Relaxed structures from a DFT study of Sb substituting for Si at the coincidence interface of tetragonal MoSi2(110) with β-Si3N4(0001)

They can include metastable forms and reference structures, such as a clean host or a free molecule. Learned potentials proposed many of the starting structures, and made any amorphous part.

A periodic cell (Mo18N32SbSi59), relaxed in r2SCAN with the first 23 atoms held:
110
Lattice="6.7653 3.9183 0 -6.7868 3.9183 0 -1.0811 -1.0037 25.6823" pbc="T T T"
Si 0.941 5.972 0.062
Si -1.413 4.756 0.24
Mo -3.772 3.502 0.374
Si 0.759 0.897 0.512
Mo 5.305 3.437 0.501
Si 3.086 4.744 0.546
Mo 0.748 3.453 0.586
N -0.237 2.461 22.421
N 4.633 2.502 22.407
N -4.623 2.764 22.398
Si 1.504 2.248 22.485
Si 3.913 4.116 22.478
Si 1.093 5.274 22.542
N 2.167 3.876 22.606
N -2.298 1.153 23.783
N 2.047 1.276 23.806
Si -4.085 3.576 23.821
Si -1.153 2.476 23.9
N -2.33 3.887 23.904
Si -1.728 5.633 23.895
N 0.05 5.395 23.954
Si -2.576 1.001 25.525
Si 1.743 1.267 25.553
Si -0.358 0.156 2.643
Si -4.86 2.787 2.637
Si 4.174 2.758 2.649
Si -2.618 4.082 2.557
Mo -2.605 1.484 2.723
Mo 1.917 1.46 2.716
Si -0.36 2.768 2.695
Si 1.917 4.077 2.692
Mo -0.351 5.387 2.696
Si 0.82 0.798 4.897
Si -1.455 2.105 4.938
Si 3.066 2.101 4.918
Mo -3.71 3.413 4.926
Mo 0.802 3.409 4.945
Mo 5.319 3.409 4.933
Si -1.45 4.721 4.89
Si 3.067 4.723 4.908
Si 0.788 6.017 4.904
Mo 1.961 1.436 7.148
Si -0.303 0.119 7.194
Mo -2.557 1.425 7.161
Si -4.82 2.735 7.167
Si -0.292 2.747 7.191
Si 4.219 2.744 7.172
Si -2.57 4.041 7.18
Si 1.942 4.042 7.207
Mo -0.306 5.354 7.156
Si 0.875 0.77 9.41
Si -1.401 2.061 9.437
Si 3.112 2.077 9.414
Mo -3.658 3.375 9.353
Mo 0.841 3.381 9.401
Mo 5.359 3.364 9.39
Si -1.391 4.682 9.429
Si 3.084 4.684 9.459
Si 0.826 5.98 9.523
Mo 2.037 1.384 11.539
Mo -2.575 1.373 11.569
Si -2.527 3.976 11.552
Mo -0.324 5.29 11.699
Sb -0.237 0.102 11.871
Si 1.972 3.973 11.872
Si 4.148 2.55 12.002
Si -0.436 2.804 12.226
Si -4.472 2.859 12.302
N 4.588 2.582 13.804
Si 1.517 2.179 13.878
N 2.129 3.9 13.859
Si 3.924 4.272 13.855
Si 0.945 5.252 13.945
N -0.214 2.496 13.962
N -4.795 2.725 14.017
N -2.42 3.898 15.139
Si -1.754 5.529 15.213
N -2.352 1.088 15.342
Si -1.321 2.518 15.275
Si -4.165 3.669 15.292
N 1.951 1.373 15.351
N -0.016 5.295 15.373
Si 1.415 2.274 16.738
N -0.345 2.465 16.733
N 4.598 2.471 16.694
N -4.672 2.84 16.746
N 2.12 3.903 16.694
Si 3.886 4.095 16.729
Si 1.057 5.322 16.756
N -2.392 3.891 18.131
Si -1.681 5.515 18.133
N -2.36 1.012 18.168
N 1.904 1.404 18.171
Si -1.337 2.461 18.158
Si -4.154 3.705 18.157
N 0.083 5.337 18.196
Si 1.432 2.267 19.606
N -0.332 2.443 19.588
N 4.643 2.459 19.581
N -4.651 2.844 19.588
N 2.144 3.888 19.628
Si 3.909 4.076 19.602
Si 1.091 5.315 19.628
N -2.342 1.02 21.021
N 1.948 1.39 21.024
Si -1.303 2.454 21.033
Si -4.122 3.687 21.008
Si -1.65 5.509 21.017
N -2.36 3.883 21.067
N 0.108 5.315 21.074

A periodic cell (Mo18N32SbSi59), relaxed in r2SCAN with the first 23 atoms held:
110
Lattice="6.7653 3.9183 0 -6.7868 3.9183 0 -1.0811 -1.0037 25.6823" pbc="T T T"
Si 0.941 5.972 0.062
Si -1.413 4.756 0.24
Mo -3.772 3.502 0.374
Si 0.759 0.897 0.512
Mo 5.305 3.437 0.501
Si 3.086 4.744 0.546
Mo 0.748 3.453 0.586
N -0.237 2.461 22.421
N 4.633 2.502 22.407
N -4.623 2.764 22.398
Si 1.504 2.248 22.485
Si 3.913 4.116 22.478
Si 1.093 5.274 22.542
N 2.167 3.876 22.606
N -2.298 1.153 23.783
N 2.047 1.276 23.806
Si -4.085 3.576 23.821
Si -1.153 2.476 23.9
N -2.33 3.887 23.904
Si -1.728 5.633 23.895
N 0.05 5.395 23.954
Si -2.576 1.001 25.525
Si 1.743 1.267 25.553
Si -2.615 4.081 2.547
Si -0.355 0.155 2.635
Si -4.858 2.786 2.625
Si 4.175 2.756 2.638
Mo -2.602 1.485 2.711
Mo 1.922 1.46 2.704
Si -0.359 2.767 2.686
Si 1.921 4.077 2.683
Mo -0.348 5.386 2.678
Si 0.823 0.798 4.878
Si -1.451 2.101 4.922
Si 3.07 2.099 4.9
Mo -3.705 3.413 4.906
Mo 0.806 3.406 4.926
Mo 5.324 3.405 4.911
Si -1.447 4.716 4.865
Si 3.072 4.72 4.89
Si 0.793 6.015 4.881
Mo -2.554 1.425 7.132
Mo 1.967 1.43 7.126
Si -4.809 2.735 7.134
Si 4.221 2.738 7.141
Mo -0.298 5.348 7.121
Si -0.3 0.118 7.164
Si -0.289 2.738 7.169
Si -2.563 4.038 7.16
Si 1.951 4.038 7.177
Mo -3.654 3.376 9.325
Mo 5.373 3.366 9.336
Si 0.87 0.747 9.388
Si -1.424 2.062 9.42
Si 3.116 2.071 9.405
Mo 0.84 3.359 9.354
Si -1.379 4.692 9.4
Si 0.865 5.984 9.396
Si 3.092 4.666 9.452
Si -0.362 0.153 11.511
Mo 1.933 1.411 11.536
Mo -2.596 1.289 11.596
Mo -0.133 5.343 11.565
Sb -2.552 3.961 11.842
Si 1.997 3.858 11.886
Si -0.279 2.587 12.161
Si 4.443 2.656 12.178
Si -5.165 3.068 12.376
Si 1.494 2.162 13.898
N -0.243 2.453 13.941
N 2.075 3.898 13.879
Si 3.852 4.28 13.948
Si 0.867 5.223 13.933
N -4.836 2.713 14.027
N 4.487 2.652 13.97
N -2.439 3.916 15.132
Si -1.334 2.531 15.273
Si -4.183 3.661 15.305
Si -1.784 5.561 15.271
N -2.408 1.144 15.393
N 1.93 1.36 15.365
N -0.048 5.287 15.392
Si 1.402 2.273 16.748
N -0.357 2.472 16.732
N 4.585 2.488 16.749
N 2.105 3.902 16.708
N -4.685 2.835 16.755
Si 3.867 4.109 16.766
Si 1.038 5.319 16.763
N -2.401 3.897 18.134
N -2.369 1.024 18.194
N 1.892 1.401 18.177
Si -1.345 2.468 18.164
Si -4.164 3.704 18.163
N 0.076 5.336 18.21
Si -1.686 5.52 18.163
Si 1.427 2.268 19.612
N -0.336 2.449 19.59
N 4.639 2.462 19.603
N -4.655 2.844 19.593
N 2.143 3.888 19.636
Si 3.906 4.078 19.619
Si 1.089 5.314 19.635
N -2.342 1.025 21.029
N 1.946 1.389 21.026
Si -1.304 2.457 21.037
Si -4.123 3.688 21.011
Si -1.65 5.507 21.027
N -2.362 3.883 21.069
N 0.107 5.313 21.079

A periodic cell (Mo18N32SbSi59), relaxed in r2SCAN with the first 23 atoms held:
110
Lattice="6.7653 3.9183 0 -6.7868 3.9183 0 -1.0811 -1.0037 25.6823" pbc="T T T"
Si 0.941 5.972 0.062
Si -1.413 4.756 0.24
Mo -3.772 3.502 0.374
Si 0.759 0.897 0.512
Mo 5.305 3.437 0.501
Si 3.086 4.744 0.546
Mo 0.748 3.453 0.586
N -0.237 2.461 22.421
N 4.633 2.502 22.407
N -4.623 2.764 22.398
Si 1.504 2.248 22.485
Si 3.913 4.116 22.478
Si 1.093 5.274 22.542
N 2.167 3.876 22.606
N -2.298 1.153 23.783
N 2.047 1.276 23.806
Si -4.085 3.576 23.821
Si -1.153 2.476 23.9
N -2.33 3.887 23.904
Si -1.728 5.633 23.895
N 0.05 5.395 23.954
Si -2.576 1.001 25.525
Si 1.743 1.267 25.553
Si -0.37 0.171 2.641
Si -4.873 2.801 2.632
Si 4.161 2.773 2.645
Si -2.629 4.096 2.555
Mo -2.617 1.499 2.718
Mo 1.906 1.474 2.713
Si -0.373 2.784 2.69
Si 1.905 4.093 2.688
Mo -0.363 5.4 2.691
Si 0.797 0.825 4.89
Si -1.478 2.132 4.929
Si 3.044 2.127 4.913
Mo -3.732 3.44 4.92
Mo 0.779 3.436 4.937
Mo 5.297 3.435 4.924
Si -1.472 4.749 4.884
Si 3.043 4.751 4.897
Si 0.764 6.043 4.899
Mo -2.588 1.463 7.146
Mo 1.927 1.476 7.142
Si -0.336 0.155 7.181
Si -4.856 2.776 7.156
Si -0.323 2.787 7.176
Si 4.189 2.784 7.16
Si -2.6 4.083 7.171
Si 1.91 4.083 7.192
Mo -0.341 5.396 7.15
Mo -3.706 3.43 9.338
Si 0.816 0.818 9.398
Si -1.469 2.111 9.388
Si 3.066 2.126 9.401
Mo 0.798 3.443 9.379
Mo 5.319 3.42 9.392
Si 3.04 4.738 9.434
Si -1.427 4.739 9.457
Si 0.792 6.033 9.525
Mo -2.619 1.402 11.54
Mo 1.953 1.457 11.517
Si -0.258 0.124 11.559
Si -2.724 4.061 11.557
Mo -0.342 5.451 11.732
Si 4.181 2.615 11.932
Si 2.059 4.031 11.857
Sb -0.44 2.772 12.128
Si -4.827 2.944 12.223
N 4.717 2.585 13.743
N 2.194 3.906 13.847
Si 4.021 4.264 13.834
Si 1.584 2.172 13.915
N -4.755 2.747 13.977
Si 1.009 5.251 13.953
N -0.116 2.448 14.112
N -2.358 3.883 15.133
Si -1.692 5.521 15.191
N -2.319 1.074 15.346
Si -1.275 2.495 15.334
Si -4.104 3.658 15.281
N 2.051 1.371 15.375
N 0.04 5.29 15.371
N 4.643 2.46 16.677
N -4.625 2.826 16.734
N 2.153 3.888 16.698
Si 3.917 4.077 16.727
Si 1.457 2.258 16.754
N -0.305 2.44 16.783
Si 1.098 5.311 16.76
N -2.362 3.879 18.133
Si -1.652 5.505 18.126
N -2.341 0.999 18.171
N 1.937 1.389 18.185
Si -1.313 2.445 18.183
Si -4.123 3.691 18.157
N 0.112 5.332 18.192
Si 1.447 2.256 19.614
N -0.316 2.431 19.608
N 4.659 2.45 19.573
N -4.631 2.835 19.587
N 2.157 3.878 19.631
Si 3.921 4.065 19.602
Si 1.107 5.308 19.631
N -2.337 1.016 21.021
N 1.958 1.384 21.032
Si -1.298 2.449 21.039
Si -4.113 3.683 21.01
Si -1.643 5.506 21.017
N -2.353 3.879 21.068
N 0.115 5.313 21.071

A periodic cell (Mo18N32SbSi59), relaxed in r2SCAN with the first 23 atoms held:
110
Lattice="6.7653 3.9183 0 -6.7868 3.9183 0 -1.0811 -1.0037 25.6823" pbc="T T T"
Si 0.941 5.972 0.062
Si -1.413 4.756 0.24
Mo -3.772 3.502 0.374
Si 0.759 0.897 0.512
Mo 5.305 3.437 0.501
Si 3.086 4.744 0.546
Mo 0.748 3.453 0.586
N -0.237 2.461 22.421
N 4.633 2.502 22.407
N -4.623 2.764 22.398
Si 1.504 2.248 22.485
Si 3.913 4.116 22.478
Si 1.093 5.274 22.542
N 2.167 3.876 22.606
N -2.298 1.153 23.783
N 2.047 1.276 23.806
Si -4.085 3.576 23.821
Si -1.153 2.476 23.9
N -2.33 3.887 23.904
Si -1.728 5.633 23.895
N 0.05 5.395 23.954
Si -2.576 1.001 25.525
Si 1.743 1.267 25.553
Si -2.614 4.08 2.541
Si -0.353 0.154 2.629
Si -4.857 2.784 2.616
Si 4.175 2.753 2.63
Mo -2.6 1.484 2.703
Mo 1.923 1.458 2.696
Si -0.359 2.763 2.679
Si 1.923 4.075 2.678
Mo -0.347 5.385 2.668
Si 0.824 0.794 4.863
Si -1.449 2.098 4.911
Si 3.072 2.096 4.888
Mo -3.703 3.409 4.891
Mo 0.807 3.402 4.913
Mo 5.325 3.402 4.897
Si -1.446 4.712 4.85
Si 3.075 4.716 4.878
Si 0.794 6.01 4.868
Si -0.297 0.113 7.146
Mo -2.55 1.419 7.118
Mo 1.97 1.424 7.105
Si -4.807 2.728 7.106
Si 4.227 2.734 7.124
Si -2.558 4.032 7.142
Mo -0.3 5.343 7.103
Si -0.29 2.735 7.153
Si 1.954 4.035 7.158
Si 3.098 2.061 9.348
Mo -3.657 3.369 9.304
Mo 0.846 3.356 9.322
Mo 5.383 3.362 9.323
Si 0.866 5.976 9.348
Si 0.87 0.748 9.365
Si -1.417 2.05 9.411
Si -1.386 4.671 9.402
Si 3.1 4.664 9.443
Si -0.265 0.173 11.509
Mo 1.945 1.396 11.508
Si -2.575 3.814 11.526
Mo -0.105 5.313 11.514
Mo -2.597 1.333 11.591
Si 1.889 3.888 11.9
Sb 4.356 2.466 12.089
Si -0.405 2.642 12.168
Si -4.929 3.01 12.296
Si 1.444 2.16 13.886
N -0.294 2.467 13.934
N 2.023 3.912 13.856
Si 0.821 5.272 13.917
N -4.829 2.719 14.004
Si 3.805 4.305 13.992
N 4.43 2.699 14.126
N -2.46 3.938 15.164
Si -1.367 2.555 15.288
Si -4.201 3.673 15.296
Si -1.802 5.567 15.337
N -2.449 1.18 15.426
N 1.88 1.361 15.355
N -0.061 5.308 15.4
Si 1.383 2.278 16.746
N -0.374 2.485 16.736
N 2.093 3.905 16.709
N 4.576 2.498 16.805
N -4.702 2.846 16.753
Si 3.853 4.116 16.787
Si 1.03 5.327 16.765
N -2.379 1.033 18.211
N 1.88 1.405 18.174
Si -1.355 2.476 18.173
Si -4.174 3.709 18.161
N -2.409 3.902 18.153
N 0.072 5.334 18.218
Si -1.69 5.522 18.193
Si 1.423 2.27 19.612
N -0.339 2.453 19.595
N 4.638 2.466 19.625
N -4.661 2.847 19.594
N 2.141 3.888 19.642
Si 3.903 4.08 19.63
Si 1.089 5.314 19.638
N -2.344 1.028 21.036
N 1.944 1.39 21.026
Si -1.305 2.458 21.04
Si -4.125 3.689 21.01
Si -1.648 5.504 21.036
N -2.363 3.883 21.077
N 0.107 5.31 21.083

A periodic cell (Mo18N32SbSi59), relaxed in r2SCAN with the first 23 atoms held:
110
Lattice="6.7653 3.9183 0 -6.7868 3.9183 0 -1.0811 -1.0037 25.6823" pbc="T T T"
Si 0.941 5.972 0.062
Si -1.413 4.756 0.24
Mo -3.772 3.502 0.374
Si 0.759 0.897 0.512
Mo 5.305 3.437 0.501
Si 3.086 4.744 0.546
Mo 0.748 3.453 0.586
N -0.237 2.461 22.421
N 4.633 2.502 22.407
N -4.623 2.764 22.398
Si 1.504 2.248 22.485
Si 3.913 4.116 22.478
Si 1.093 5.274 22.542
N 2.167 3.876 22.606
N -2.298 1.153 23.783
N 2.047 1.276 23.806
Si -4.085 3.576 23.821
Si -1.153 2.476 23.9
N -2.33 3.887 23.904
Si -1.728 5.633 23.895
N 0.05 5.395 23.954
Si -2.576 1.001 25.525
Si 1.743 1.267 25.553
Si -2.596 4.08 2.543
Si -0.336 0.153 2.632
Si -4.837 2.785 2.625
Si 4.196 2.754 2.641
Mo -2.58 1.485 2.707
Mo 1.942 1.46 2.7
Si -0.337 2.765 2.69
Si 1.941 4.075 2.681
Mo -0.326 5.387 2.675
Si 0.86 0.796 4.875
Si -1.416 2.099 4.922
Si 3.104 2.097 4.897
Mo -3.669 3.41 4.901
Mo 0.843 3.404 4.925
Mo 5.36 3.405 4.909
Si -1.411 4.714 4.86
Si 3.109 4.718 4.89
Si 0.83 6.012 4.876
Mo -2.504 1.421 7.139
Mo 2.019 1.425 7.125
Si -4.758 2.735 7.128
Si 4.273 2.737 7.136
Si -2.515 4.033 7.147
Mo -0.249 5.348 7.114
Si -0.247 0.117 7.165
Si -0.235 2.735 7.167
Si 2.005 4.035 7.178
Mo -3.582 3.361 9.335
Mo 5.437 3.364 9.338
Si 0.935 0.756 9.405
Si -1.339 2.048 9.416
Si 3.18 2.077 9.377
Mo 0.909 3.367 9.355
Si -1.332 4.683 9.362
Si 0.91 5.97 9.37
Si 3.182 4.668 9.495
Mo 2.05 1.444 11.51
Si -2.392 4.086 11.492
Mo -0.172 5.283 11.523
Si -0.253 0.06 11.552
Mo -2.416 1.308 11.655
Si 1.989 3.89 11.885
Si -0.314 2.72 12.047
Sb -4.629 2.808 12.123
Si 4.513 2.54 12.25
N -0.398 2.374 13.833
Si 1.378 2.102 13.855
N 1.944 3.859 13.86
Si 0.725 5.226 13.945
N 4.379 2.584 14.01
Si 3.712 4.192 13.968
N -4.946 2.638 14.124
Si -1.439 2.487 15.238
N -2.542 3.868 15.151
N 1.821 1.333 15.344
Si -4.284 3.626 15.321
Si -1.884 5.498 15.311
N -2.49 1.084 15.377
N -0.154 5.228 15.424
Si 1.323 2.25 16.732
N -0.437 2.439 16.695
N 2.032 3.877 16.705
N 4.502 2.453 16.773
N -4.768 2.817 16.786
Si 3.794 4.077 16.773
Si 0.966 5.295 16.77
N -2.456 3.878 18.145
N -2.419 1.004 18.187
N 1.836 1.389 18.165
Si -1.399 2.451 18.15
Si -4.221 3.691 18.17
N 0.022 5.311 18.229
Si -1.74 5.498 18.18
Si 1.393 2.26 19.603
N -0.37 2.439 19.574
N 4.605 2.452 19.616
N -4.692 2.836 19.605
N 2.111 3.879 19.637
Si 3.874 4.068 19.624
Si 1.056 5.304 19.639
N -2.357 1.021 21.026
N 1.928 1.387 21.02
Si -1.316 2.453 21.035
Si -4.139 3.686 21.009
Si -1.663 5.5 21.033
N -2.376 3.878 21.073
N 0.092 5.304 21.09

A periodic cell (Mo18N32SbSi59), relaxed in r2SCAN with the first 23 atoms held:
110
Lattice="6.7653 3.9183 0 -6.7868 3.9183 0 -1.0811 -1.0037 25.6823" pbc="T T T"
Si 0.941 5.972 0.062
Si -1.413 4.756 0.24
Mo -3.772 3.502 0.374
Si 0.759 0.897 0.512
Mo 5.305 3.437 0.501
Si 3.086 4.744 0.546
Mo 0.748 3.453 0.586
N -0.237 2.461 22.421
N 4.633 2.502 22.407
N -4.623 2.764 22.398
Si 1.504 2.248 22.485
Si 3.913 4.116 22.478
Si 1.093 5.274 22.542
N 2.167 3.876 22.606
N -2.298 1.153 23.783
N 2.047 1.276 23.806
Si -4.085 3.576 23.821
Si -1.153 2.476 23.9
N -2.33 3.887 23.904
Si -1.728 5.633 23.895
N 0.05 5.395 23.954
Si -2.576 1.001 25.525
Si 1.743 1.267 25.553
Si -2.614 4.089 2.539
Si -0.354 0.163 2.628
Si -4.859 2.793 2.615
Si 4.174 2.762 2.631
Mo -2.6 1.493 2.697
Mo 1.923 1.467 2.693
Si -0.36 2.773 2.675
Si 1.923 4.085 2.674
Mo -0.348 5.394 2.666
Si 0.823 0.809 4.865
Si -1.45 2.116 4.895
Si 3.07 2.111 4.886
Mo -3.705 3.425 4.886
Mo 0.806 3.42 4.902
Mo 5.323 3.419 4.894
Si -1.448 4.731 4.852
Si 3.072 4.733 4.871
Si 0.792 6.028 4.867
Mo -2.551 1.447 7.099
Mo 1.968 1.445 7.103
Si -4.816 2.757 7.112
Si -0.297 2.752 7.124
Si 4.223 2.753 7.12
Si -2.563 4.058 7.139
Si 1.95 4.057 7.142
Mo -0.302 5.37 7.101
Si -0.296 0.136 7.153
Mo -3.658 3.396 9.302
Mo 0.833 3.387 9.276
Mo 5.371 3.402 9.315
Si 0.863 0.77 9.396
Si -1.399 2.095 9.4
Si 3.113 2.082 9.375
Si -1.4 4.716 9.396
Si 3.148 4.734 9.352
Si 0.84 6.005 9.402
Si -0.411 0.137 11.547
Mo 1.987 1.369 11.535
Si -2.534 3.943 11.51
Mo -2.555 1.422 11.575
Mo -0.257 5.369 11.572
Sb 1.986 3.963 11.703
Si -0.468 2.616 12.243
Si -5.121 3.061 12.341
Si -2.449 6.209 12.301
Si 1.481 2.157 13.914
N -0.255 2.466 13.982
N 4.432 2.609 14.022
N -4.802 2.679 13.997
N 2.048 3.894 13.998
Si 3.837 4.255 13.959
Si 0.838 5.223 13.965
N -2.446 3.896 15.175
Si -1.35 2.515 15.308
Si -4.185 3.642 15.302
Si -1.803 5.534 15.319
N -2.401 1.111 15.403
N 1.9 1.328 15.374
N -0.063 5.309 15.423
N 2.094 3.885 16.743
Si 1.393 2.253 16.76
N -0.364 2.462 16.754
N 4.564 2.472 16.781
N -4.685 2.815 16.758
Si 3.855 4.094 16.782
Si 1.032 5.306 16.785
N -2.376 1.016 18.204
N 1.885 1.383 18.186
Si -1.35 2.459 18.181
Si -4.167 3.689 18.167
N -2.405 3.885 18.155
N 0.068 5.328 18.228
Si -1.694 5.508 18.186
Si 1.425 2.258 19.617
N -0.337 2.441 19.601
N 4.633 2.456 19.617
N -4.657 2.833 19.599
N 2.139 3.878 19.649
Si 3.9 4.071 19.628
Si 1.087 5.305 19.646
N -2.345 1.024 21.033
N 1.945 1.383 21.03
Si -1.306 2.454 21.042
Si -4.123 3.684 21.012
Si -1.651 5.501 21.035
N -2.363 3.879 21.077
N 0.104 5.308 21.087

A slab (Mo18N32SbSi59), relaxed in r2SCAN with the first 23 atoms held:
110
Lattice="6.7653 3.9183 0 -6.7868 3.9183 0 0 0 36.77" pbc="T T F"
N -0.237 2.461 15.292
N -4.623 2.764 15.269
Si 3.913 4.116 15.349
N -2.154 6.42 15.278
Si 1.504 2.248 15.356
Si 1.093 5.274 15.412
N 2.167 3.876 15.477
N 2.047 1.276 16.677
Si -4.085 3.576 16.692
N 4.467 5.071 16.654
Si -1.153 2.476 16.771
N -2.33 3.887 16.775
N 0.05 5.395 16.824
Si -1.728 5.633 16.766
Si 1.743 1.267 18.424
Si 4.189 4.919 18.395
Si -0.14 4.968 18.615
Si -2.494 3.752 18.793
Mo 1.912 6.416 18.927
Mo -0.333 2.449 19.139
Si 2.005 3.74 19.099
Si 6.443 3.812 19.066
Mo -2.563 6.351 19.054
N 2.17 3.867 6.5
N -0.301 2.463 6.7
N -4.591 2.795 6.7
N -2.159 6.349 6.704
Si 1.283 2.416 6.936
Si 3.869 3.822 6.937
Si 1.355 5.358 6.943
Si -1.312 2.446 8.046
Si -4.104 3.682 8.045
Si -1.638 5.48 8.049
N 1.977 1.416 8.138
N -2.352 3.869 8.073
N 4.381 4.925 8.138
N 0.143 5.256 8.147
N 2.169 3.867 9.544
Si 1.425 2.241 9.605
N -0.336 2.396 9.564
N -4.633 2.862 9.564
Si 3.951 4.034 9.605
Si 1.13 5.324 9.615
N -2.08 6.352 9.566
N 1.94 1.386 11.025
Si -1.308 2.441 11.002
Si -4.11 3.687 10.998
N -2.352 3.87 11.017
N 4.431 4.91 11.023
N 0.136 5.306 11.041
Si -1.631 5.486 11.004
N -0.31 2.424 12.444
N -4.625 2.834 12.441
N -2.109 6.363 12.444
Si 1.453 2.251 12.468
N 2.172 3.87 12.489
Si 3.937 4.058 12.466
Si 1.123 5.301 12.491
N 1.958 1.383 13.893
Si -1.289 2.448 13.892
Si -4.109 3.679 13.872
N -2.347 3.876 13.938
N 4.435 4.931 13.885
N 0.124 5.307 13.933
Si -1.637 5.502 13.889
Si -3.726 3.096 21.125
Si 5.299 3.09 21.208
Si -3.717 5.695 21.211
Si 0.8 5.723 21.202
Mo 0.809 0.475 21.288
Si -1.465 1.788 21.256
Si 0.808 3.095 21.256
Mo -1.459 4.402 21.268
Mo 3.051 4.417 21.292
Si 1.937 1.136 23.502
Mo -0.323 2.441 23.522
Mo 4.191 2.443 23.515
Si -2.575 3.757 23.458
Si 1.944 3.759 23.476
Si 6.46 3.753 23.468
Si -0.339 5.05 23.481
Si 4.182 5.057 23.512
Mo 1.928 6.366 23.506
Si -3.716 3.097 25.743
Si 5.319 3.093 25.75
Mo -1.45 4.399 25.748
Mo 0.807 0.482 25.761
Si -1.444 1.794 25.77
Si 3.08 1.797 25.778
Si 0.804 3.097 25.757
Mo 3.06 4.41 25.753
Si 0.803 5.713 25.758
Si 1.924 1.128 28.02
Mo 4.168 2.427 27.962
Mo -0.319 2.454 27.995
Si -2.568 3.754 28.037
Si 1.945 3.762 28.041
Mo 1.936 6.359 27.991
Si 6.456 3.753 28.067
Si 4.189 5.018 28.061
Si -0.362 5.075 28.059
Mo 0.823 0.49 30.211
Si -1.412 1.832 30.249
Si 3.086 1.802 30.216
Si -3.719 3.088 30.247
Mo -1.443 4.404 30.21
Mo 3.069 4.416 30.21
Si 0.856 5.721 30.248
Si 0.793 3.095 30.252
Sb 5.276 3.064 31.569
